Relaxed structures: AgAlO2

A uniaxial stress strained AgAlO2 along [1-100]. Positive strain is tensile. The atoms and the rest of the lattice relaxed, so that the only stress is the imposed one.

AgAlO2 (R-3m), -0.75% uniaxial strain along [1-100], relaxed in r2SCAN (VASP):
{"group": "C2/m", "cell": {"a": 4.95, "b": 2.885, "c": 6.351, "beta": 105.12}, "sites": [["Ag", "2a", 0, 0, 0], ["Al", "2d", 0, 0.5, 0.5], ["O", "4i", 0.1145, 0, 0.3441]]}

AgAlO2 (R-3m), -0.75% uniaxial strain along [1-100], relaxed in PBEsol (Quantum ESPRESSO):
{"group": "C2/m", "cell": {"a": 4.956, "b": 2.889, "c": 6.332, "beta": 105.2}, "sites": [["Ag", "2a", 0, 0, 0], ["Al", "2d", 0, 0.5, 0.5], ["O", "4i", 0.114, 0, 0.3428]]}

AgAlO2 (R-3m), -1.5% uniaxial strain along [1-100], relaxed in r2SCAN (VASP):
{"group": "C2/m", "cell": {"a": 4.912, "b": 2.891, "c": 6.354, "beta": 105.07}, "sites": [["Ag", "2a", 0, 0, 0], ["Al", "2d", 0, 0.5, 0.5], ["O", "4i", 0.1142, 0, 0.3439]]}

AgAlO2 (R-3m), -1.5% uniaxial strain along [1-100], relaxed in PBEsol (Quantum ESPRESSO):
{"group": "C2/m", "cell": {"a": 4.919, "b": 2.895, "c": 6.336, "beta": 105.14}, "sites": [["Ag", "2a", 0, 0, 0], ["Al", "2d", 0, 0.5, 0.5], ["O", "4i", 0.1135, 0, 0.3426]]}

AgAlO2 (R-3m), -2.25% uniaxial strain along [1-100], relaxed in r2SCAN (VASP):
{"group": "C2/m", "cell": {"a": 4.875, "b": 2.898, "c": 6.358, "beta": 105.03}, "sites": [["Ag", "2a", 0, 0, 0], ["Al", "2d", 0, 0.5, 0.5], ["O", "4i", 0.1137, 0, 0.3437]]}

AgAlO2 (R-3m), -2.25% uniaxial strain along [1-100], relaxed in PBEsol (Quantum ESPRESSO):
{"group": "C2/m", "cell": {"a": 4.881, "b": 2.902, "c": 6.339, "beta": 105.1}, "sites": [["Ag", "2a", 0, 0, 0], ["Al", "2d", 0, 0.5, 0.5], ["O", "4i", 0.1129, 0, 0.3424]]}

AgAlO2 (R-3m), -2.25% uniaxial strain along [1-100], other dimensions held, relaxed in r2SCAN (VASP):
{"group": "C2/m", "cell": {"a": 4.875, "b": 2.879, "c": 6.339, "beta": 104.85}, "sites": [["Ag", "2a", 0, 0, 0], ["Al", "2d", 0, 0.5, 0.5], ["O", "4i", 0.1143, 0, 0.3434]]}

AgAlO2 (R-3m), -2.25% uniaxial strain along [1-100], other dimensions held, relaxed in PBEsol (Quantum ESPRESSO):
{"group": "C2/m", "cell": {"a": 4.881, "b": 2.883, "c": 6.319, "beta": 104.92}, "sites": [["Ag", "2a", 0, 0, 0], ["Al", "2d", 0, 0.5, 0.5], ["O", "4i", 0.1136, 0, 0.3421]]}
